Relaxed structures from a DFT study of F at the coincidence interface of Ir(111) with TiN(001)

They can include metastable forms and reference structures, such as a clean host or a free molecule. Learned potentials proposed many of the starting structures, and made any amorphous part.

A slab (FIr96N44Ti44), relaxed in r2SCAN with the first 38 atoms held:
185
Lattice="-2.7187 9.4178 0 -10.8748 0 0 0 0 32.82" pbc="T T F"
N -5.937 3.401 12.62
N -4.242 0.839 12.66
N -7.629 5.966 12.664
N -11.836 6.86 12.755
N -9.361 8.602 12.848
N -13.565 9.404 12.761
Ti -6.284 1.342 12.916
N -8.371 1.734 12.872
Ti -3.92 2.897 12.92
Ti -7.946 3.894 12.921
N -10.057 4.355 12.94
N -3.48 5.051 12.913
Ti -5.589 5.459 12.915
N -5.197 7.61 12.901
Ti -2.211 0.412 13.002
Ti -10.405 1.964 12.961
N -1.811 2.458 12.957
Ti -12.258 4.905 12.988
Ti -9.641 6.406 12.987
Ti -3.129 7.415 12.988
Ti -7.311 8.134 12.992
Ti -11.398 8.884 12.959
Ir -7.953 2.192 15.015
Ir -2.466 2.212 15.036
Ir -3.888 4.589 14.987
Ir -5.247 6.966 15.037
Ir -9.377 4.56 15.053
Ir -9.305 9.245 15.056
Ir -5.199 2.216 15.267
Ir -6.604 4.586 15.267
Ir -10.712 6.916 15.329
Ir -7.972 6.931 15.275
Ir -6.56 9.273 15.293
Ir -3.856 9.263 15.343
Ir -10.679 2.202 15.418
Ir -12.03 4.558 15.425
Ir -2.5 6.92 15.391
Ir -12.048 9.262 15.391
N -2.088 0.415 6.529
N -6.297 1.272 6.501
N -10.503 2.131 6.549
N -3.811 2.981 6.517
N -8.036 3.84 6.512
N -5.549 5.547 6.508
N -9.762 6.404 6.523
N -3.08 7.259 6.536
N -7.281 8.117 6.505
N -11.49 8.978 6.527
Ti -5.922 3.412 6.642
N -12.225 4.69 6.552
Ti -4.182 0.846 6.651
Ti -8.407 1.704 6.686
Ti -1.714 2.558 6.711
Ti -10.138 4.264 6.706
Ti -3.44 5.115 6.698
Ti -7.663 5.971 6.65
Ti -11.86 6.831 6.688
Ti -5.176 7.681 6.683
Ti -9.389 8.55 6.671
Ti -13.588 9.407 6.689
N -4.194 0.84 8.61
Ti -6.3 1.264 8.637
N -5.923 3.409 8.591
Ti -8.031 3.842 8.649
Ti -5.546 5.555 8.646
N -7.653 5.978 8.61
N -11.857 6.835 8.649
Ti -7.281 8.116 8.639
N -9.383 8.545 8.644
Ti -2.094 0.406 8.669
N -8.401 1.698 8.657
Ti -10.503 2.127 8.705
N -1.72 2.551 8.704
Ti -3.815 2.979 8.654
N -10.131 4.268 8.692
Ti -12.227 4.691 8.707
N -3.448 5.123 8.681
Ti -9.753 6.414 8.662
Ti -3.084 7.264 8.682
N -5.182 7.692 8.662
Ti -11.485 8.975 8.673
N -13.586 9.402 8.65
Ti -4.189 0.825 10.709
Ti -8.388 1.712 10.732
Ti -5.922 3.411 10.675
Ti -7.658 5.993 10.71
Ti -11.843 6.85 10.744
Ti -9.367 8.565 10.719
Ti -2.725 9.399 10.749
N -2.1 0.4 10.814
N -6.307 1.268 10.756
N -10.501 2.133 10.847
Ti -1.731 2.545 10.84
N -3.815 2.977 10.777
N -8.036 3.838 10.771
Ti -10.125 4.278 10.81
Ti -3.45 5.106 10.775
N -5.542 5.548 10.769
N -9.746 6.417 10.8
N -3.092 7.261 10.819
Ti -5.193 7.666 10.751
N -7.282 8.116 10.782
N -11.47 8.981 10.799
N -12.222 4.689 10.858
Ir -6.645 1.392 17.388
Ir -8.015 3.749 17.397
Ir -5.255 3.78 17.436
Ir -3.897 1.444 17.458
Ir -1.195 1.411 17.538
Ir -2.565 3.76 17.489
Ir -9.365 6.107 17.487
Ir -6.614 6.121 17.45
Ir -3.928 6.13 17.462
Ir -10.704 8.486 17.533
Ir -7.993 8.467 17.47
Ir -5.261 8.495 17.497
Ir -9.338 1.422 17.553
Ir -10.69 3.767 17.574
Ir -12.056 6.105 17.592
Ir -2.542 8.46 17.578
Ir -10.701 0.63 19.727
Ir -7.971 0.635 19.716
Ir -5.269 0.634 19.659
Ir -2.563 0.632 19.708
Ir -9.324 2.985 19.738
Ir -6.626 2.98 19.655
Ir -3.924 2.985 19.695
Ir -1.2 2.983 19.715
Ir -10.688 5.336 19.749
Ir -7.977 5.329 19.667
Ir -5.276 5.333 19.681
Ir -2.569 5.333 19.714
Ir -12.052 7.691 19.741
Ir -9.335 7.692 19.701
Ir -6.628 7.693 19.674
Ir -3.927 7.686 19.714
Ir -10.704 2.205 21.938
Ir -7.976 2.202 21.938
Ir -5.273 2.202 21.927
Ir -2.555 2.199 21.922
Ir -6.624 4.547 21.931
Ir -12.067 4.554 21.946
Ir -9.338 4.556 21.935
Ir -3.913 4.554 21.921
Ir -7.982 6.902 21.933
Ir -5.276 6.905 21.919
Ir -2.55 6.903 21.938
Ir -12.06 9.268 21.937
Ir -9.337 9.259 21.923
Ir -6.634 9.265 21.92
Ir -3.91 9.26 21.927
Ir -10.697 6.91 21.953
Ir -9.343 1.415 24.141
Ir -3.917 1.412 24.13
Ir -1.195 1.414 24.127
Ir -10.701 3.769 24.136
Ir -2.561 3.768 24.133
Ir -12.068 6.122 24.14
Ir -9.341 6.117 24.142
Ir -6.627 6.113 24.134
Ir -3.915 6.119 24.131
Ir -10.7 8.482 24.137
Ir -7.989 8.475 24.128
Ir -5.274 8.474 24.127
Ir -2.552 8.48 24.13
Ir -6.626 1.426 24.168
Ir -7.971 3.757 24.176
Ir -5.283 3.757 24.172
Ir -10.712 0.627 26.304
Ir -8.006 0.607 26.308
Ir -5.254 0.6 26.304
Ir -2.55 0.626 26.302
Ir -9.374 2.981 26.308
Ir -3.887 2.97 26.303
Ir -1.194 2.983 26.305
Ir -10.71 5.337 26.307
Ir -2.553 5.339 26.306
Ir -7.998 5.359 26.309
Ir -5.26 5.356 26.304
Ir -12.071 7.692 26.304
Ir -9.347 7.691 26.312
Ir -6.629 7.688 26.308
Ir -3.912 7.692 26.301
Ir -6.628 2.979 26.384
F -6.627 2.969 28.328

A slab (FIr95N44Ti44), relaxed in r2SCAN with the first 38 atoms held:
184
Lattice="-2.7187 9.4178 0 -10.8748 0 0 0 0 32.82" pbc="T T F"
N -5.937 3.401 12.62
N -4.242 0.839 12.66
N -7.629 5.966 12.664
N -11.836 6.86 12.755
N -9.361 8.602 12.848
N -13.565 9.404 12.761
Ti -6.284 1.342 12.916
N -8.371 1.734 12.872
Ti -3.92 2.897 12.92
Ti -7.946 3.894 12.921
N -10.057 4.355 12.94
N -3.48 5.051 12.913
Ti -5.589 5.459 12.915
N -5.197 7.61 12.901
Ti -2.211 0.412 13.002
Ti -10.405 1.964 12.961
N -1.811 2.458 12.957
Ti -12.258 4.905 12.988
Ti -9.641 6.406 12.987
Ti -3.129 7.415 12.988
Ti -7.311 8.134 12.992
Ti -11.398 8.884 12.959
Ir -7.953 2.192 15.015
Ir -2.466 2.212 15.036
Ir -3.888 4.589 14.987
Ir -5.247 6.966 15.037
Ir -9.377 4.56 15.053
Ir -9.305 9.245 15.056
Ir -5.199 2.216 15.267
Ir -6.604 4.586 15.267
Ir -10.712 6.916 15.329
Ir -7.972 6.931 15.275
Ir -6.56 9.273 15.293
Ir -3.856 9.263 15.343
Ir -10.679 2.202 15.418
Ir -12.03 4.558 15.425
Ir -2.5 6.92 15.391
Ir -12.048 9.262 15.391
F -4.17 0.839 4.554
Ti -4.181 0.846 6.376
N -6.314 1.276 6.532
N -3.808 3 6.548
N -8.038 3.839 6.519
N -5.547 5.547 6.518
N -9.76 6.4 6.531
N -3.076 7.259 6.542
N -7.282 8.095 6.537
N -11.488 8.976 6.534
N -2.069 0.41 6.564
N -10.503 2.13 6.555
Ti -5.912 3.396 6.641
N -12.224 4.691 6.559
Ti -8.414 1.713 6.689
Ti -1.719 2.549 6.708
Ti -10.142 4.266 6.707
Ti -3.442 5.129 6.701
Ti -7.659 5.957 6.653
Ti -11.854 6.827 6.688
Ti -5.183 7.696 6.681
Ti -9.383 8.556 6.668
Ti -13.575 9.399 6.69
N -4.191 0.839 8.581
Ti -6.263 1.257 8.632
Ti -3.822 2.937 8.649
N -5.922 3.408 8.59
Ti -8.032 3.828 8.65
Ti -5.546 5.553 8.645
N -7.65 5.979 8.608
N -11.853 6.837 8.649
Ti -7.274 8.155 8.634
N -9.38 8.543 8.64
N -2.714 9.406 8.649
Ti -2.123 0.413 8.664
N -8.394 1.692 8.657
Ti -10.507 2.126 8.706
N -1.721 2.551 8.701
N -10.132 4.264 8.692
Ti -1.355 4.694 8.707
N -3.449 5.119 8.679
Ti -9.748 6.406 8.662
Ti -3.081 7.275 8.681
N -5.182 7.692 8.66
Ti -11.478 8.976 8.673
Ti -4.189 0.817 10.73
Ti -8.393 1.719 10.731
Ti -5.915 3.402 10.674
Ti -7.655 5.981 10.709
Ti -11.842 6.845 10.746
Ti -5.195 7.672 10.746
Ti -9.367 8.565 10.715
N -2.103 0.4 10.811
N -6.302 1.265 10.754
N -10.501 2.132 10.847
Ti -1.732 2.541 10.832
N -3.814 2.971 10.776
N -8.035 3.838 10.772
Ti -10.126 4.28 10.812
Ti -3.451 5.119 10.772
N -5.542 5.547 10.769
N -9.745 6.417 10.8
N -3.092 7.261 10.82
N -7.282 8.118 10.779
N -11.469 8.981 10.799
Ti -2.715 9.39 10.751
N -12.223 4.689 10.858
Ir -6.643 1.392 17.385
Ir -8.014 3.75 17.4
Ir -5.253 3.781 17.433
Ir -3.895 1.445 17.456
Ir -1.193 1.412 17.536
Ir -2.563 3.762 17.488
Ir -9.363 6.103 17.495
Ir -6.613 6.124 17.457
Ir -3.926 6.131 17.462
Ir -10.704 8.485 17.533
Ir -7.99 8.465 17.471
Ir -5.259 8.497 17.498
Ir -9.336 1.423 17.553
Ir -10.69 3.768 17.577
Ir -12.054 6.108 17.588
Ir -2.539 8.461 17.579
Ir -6.621 2.98 19.649
Ir -10.7 0.632 19.727
Ir -7.967 0.633 19.712
Ir -5.267 0.636 19.653
Ir -2.561 0.636 19.706
Ir -9.322 2.986 19.735
Ir -3.921 2.987 19.698
Ir -1.199 2.982 19.714
Ir -7.968 5.329 19.677
Ir -5.271 5.334 19.677
Ir -2.568 5.332 19.714
Ir -12.048 7.693 19.742
Ir -9.332 7.691 19.699
Ir -6.627 7.703 19.687
Ir -3.924 7.685 19.712
Ir -10.692 5.334 19.759
Ir -10.705 2.209 21.938
Ir -7.969 2.203 21.93
Ir -5.262 2.203 21.924
Ir -2.555 2.202 21.926
Ir -6.621 4.549 21.922
Ir -3.911 4.547 21.928
Ir -12.065 4.558 21.939
Ir -9.332 4.551 21.947
Ir -10.697 6.914 21.95
Ir -7.979 6.903 21.939
Ir -5.267 6.904 21.923
Ir -2.547 6.903 21.933
Ir -12.059 9.272 21.939
Ir -9.33 9.265 21.919
Ir -6.627 9.264 21.92
Ir -3.908 9.262 21.927
Ir -9.34 1.418 24.136
Ir -6.597 1.422 24.146
Ir -1.212 1.428 24.136
Ir -10.707 3.778 24.132
Ir -7.971 3.77 24.134
Ir -12.061 6.126 24.13
Ir -9.339 6.118 24.143
Ir -6.624 6.115 24.122
Ir -3.909 6.086 24.144
Ir -10.693 8.49 24.134
Ir -7.98 8.478 24.12
Ir -5.272 8.472 24.118
Ir -2.548 8.48 24.127
Ir -3.907 1.446 24.182
Ir -5.236 3.741 24.191
Ir -2.577 3.752 24.191
Ir -10.709 0.633 26.306
Ir -7.975 0.615 26.314
Ir -5.281 0.582 26.286
Ir -2.524 0.597 26.276
Ir -9.341 2.985 26.312
Ir -6.667 2.983 26.292
Ir -1.143 2.977 26.282
Ir -10.714 5.35 26.304
Ir -7.978 5.33 26.308
Ir -5.288 5.357 26.281
Ir -2.53 5.379 26.284
Ir -12.067 7.682 26.3
Ir -9.337 7.71 26.311
Ir -6.616 7.681 26.3
Ir -3.914 7.699 26.305

A slab (FIr96N44Ti44), relaxed in r2SCAN with the first 38 atoms held:
185
Lattice="-2.7187 9.4178 0 -10.8748 0 0 0 0 32.82" pbc="T T F"
N -5.937 3.401 12.62
N -4.242 0.839 12.66
N -7.629 5.966 12.664
N -11.836 6.86 12.755
N -9.361 8.602 12.848
N -13.565 9.404 12.761
Ti -6.284 1.342 12.916
N -8.371 1.734 12.872
Ti -3.92 2.897 12.92
Ti -7.946 3.894 12.921
N -10.057 4.355 12.94
N -3.48 5.051 12.913
Ti -5.589 5.459 12.915
N -5.197 7.61 12.901
Ti -2.211 0.412 13.002
Ti -10.405 1.964 12.961
N -1.811 2.458 12.957
Ti -12.258 4.905 12.988
Ti -9.641 6.406 12.987
Ti -3.129 7.415 12.988
Ti -7.311 8.134 12.992
Ti -11.398 8.884 12.959
Ir -7.953 2.192 15.015
Ir -2.466 2.212 15.036
Ir -3.888 4.589 14.987
Ir -5.247 6.966 15.037
Ir -9.377 4.56 15.053
Ir -9.305 9.245 15.056
Ir -5.199 2.216 15.267
Ir -6.604 4.586 15.267
Ir -10.712 6.916 15.329
Ir -7.972 6.931 15.275
Ir -6.56 9.273 15.293
Ir -3.856 9.263 15.343
Ir -10.679 2.202 15.418
Ir -12.03 4.558 15.425
Ir -2.5 6.92 15.391
Ir -12.048 9.262 15.391
N -2.087 0.415 6.53
N -6.296 1.271 6.502
N -10.503 2.131 6.549
N -3.811 2.981 6.518
N -8.036 3.839 6.513
N -5.548 5.547 6.509
N -9.761 6.403 6.523
N -3.08 7.259 6.537
N -7.281 8.116 6.506
N -11.49 8.977 6.527
Ti -5.921 3.411 6.643
N -12.224 4.69 6.553
Ti -4.182 0.846 6.652
Ti -8.407 1.704 6.687
Ti -1.715 2.558 6.711
Ti -10.138 4.264 6.707
Ti -3.44 5.115 6.699
Ti -7.663 5.971 6.651
Ti -11.859 6.831 6.688
Ti -5.176 7.681 6.683
Ti -9.388 8.55 6.672
Ti -13.588 9.408 6.689
N -4.193 0.84 8.61
Ti -6.3 1.263 8.638
N -5.923 3.409 8.592
Ti -8.03 3.842 8.65
Ti -5.546 5.555 8.647
N -7.653 5.978 8.611
N -11.857 6.835 8.649
Ti -7.28 8.116 8.64
N -9.383 8.544 8.644
Ti -2.094 0.407 8.67
N -8.401 1.698 8.658
Ti -10.503 2.128 8.705
N -1.72 2.551 8.704
Ti -3.816 2.979 8.655
N -10.131 4.268 8.693
Ti -12.226 4.691 8.708
N -3.447 5.122 8.682
Ti -9.753 6.413 8.663
Ti -3.084 7.263 8.683
N -5.182 7.692 8.663
Ti -11.485 8.975 8.674
N -13.586 9.402 8.651
Ti -4.19 0.825 10.709
Ti -8.388 1.712 10.732
Ti -5.922 3.411 10.676
Ti -7.658 5.993 10.711
Ti -11.842 6.85 10.745
Ti -9.367 8.563 10.72
Ti -2.725 9.399 10.749
N -2.1 0.4 10.815
N -6.307 1.268 10.756
N -10.501 2.133 10.847
Ti -1.73 2.544 10.841
N -3.815 2.977 10.778
N -8.037 3.838 10.771
Ti -10.124 4.278 10.811
Ti -3.45 5.106 10.776
N -5.542 5.548 10.769
N -9.746 6.417 10.8
N -3.092 7.261 10.819
Ti -5.193 7.666 10.75
N -7.281 8.116 10.782
N -11.47 8.981 10.799
N -12.222 4.69 10.859
Ir -6.645 1.393 17.389
Ir -8.015 3.748 17.399
Ir -5.254 3.78 17.436
Ir -3.896 1.443 17.459
Ir -1.194 1.412 17.54
Ir -2.562 3.76 17.488
Ir -9.366 6.102 17.48
Ir -6.613 6.119 17.451
Ir -3.926 6.13 17.462
Ir -10.703 8.484 17.535
Ir -7.994 8.465 17.473
Ir -5.26 8.494 17.498
Ir -9.339 1.423 17.554
Ir -10.691 3.767 17.575
Ir -12.055 6.107 17.59
Ir -2.542 8.459 17.581
Ir -10.7 0.629 19.728
Ir -7.97 0.633 19.712
Ir -5.268 0.634 19.657
Ir -2.562 0.631 19.712
Ir -9.325 2.985 19.737
Ir -6.624 2.981 19.654
Ir -3.922 2.986 19.692
Ir -1.199 2.982 19.719
Ir -10.688 5.336 19.749
Ir -7.976 5.331 19.666
Ir -5.274 5.334 19.681
Ir -2.567 5.332 19.716
Ir -12.054 7.689 19.745
Ir -9.333 7.694 19.694
Ir -6.624 7.69 19.675
Ir -3.926 7.685 19.718
Ir -10.703 2.206 21.939
Ir -7.977 2.201 21.932
Ir -5.272 2.201 21.92
Ir -2.552 2.199 21.923
Ir -12.062 4.559 21.945
Ir -9.335 4.557 21.941
Ir -6.627 4.553 21.929
Ir -3.914 4.552 21.921
Ir -10.689 6.91 21.942
Ir -7.987 6.901 21.924
Ir -5.28 6.906 21.925
Ir -2.542 6.902 21.942
Ir -12.059 9.264 21.939
Ir -9.337 9.261 21.93
Ir -6.632 9.266 21.928
Ir -3.908 9.26 21.93
Ir -9.342 1.414 24.139
Ir -6.625 1.41 24.135
Ir -3.914 1.415 24.13
Ir -1.192 1.412 24.129
Ir -10.704 3.766 24.143
Ir -7.98 3.763 24.145
Ir -5.271 3.766 24.141
Ir -2.556 3.77 24.14
Ir -9.341 6.117 24.147
Ir -3.913 6.12 24.12
Ir -10.699 8.472 24.137
Ir -7.988 8.463 24.125
Ir -5.274 8.47 24.125
Ir -2.546 8.478 24.129
Ir -12.09 6.105 24.195
Ir -6.602 6.099 24.184
Ir -10.703 0.633 26.306
Ir -7.985 0.625 26.313
Ir -5.271 0.61 26.308
Ir -2.554 0.624 26.303
Ir -3.916 2.917 26.279
Ir -9.344 2.984 26.318
Ir -6.639 2.962 26.315
Ir -1.181 2.967 26.305
Ir -10.698 5.327 26.317
Ir -7.995 5.33 26.32
Ir -5.27 5.356 26.34
Ir -2.549 5.362 26.341
Ir -12.057 7.706 26.308
Ir -9.345 7.691 26.313
Ir -6.639 7.695 26.307
Ir -3.91 7.738 26.282
F -3.925 5.159 28.041
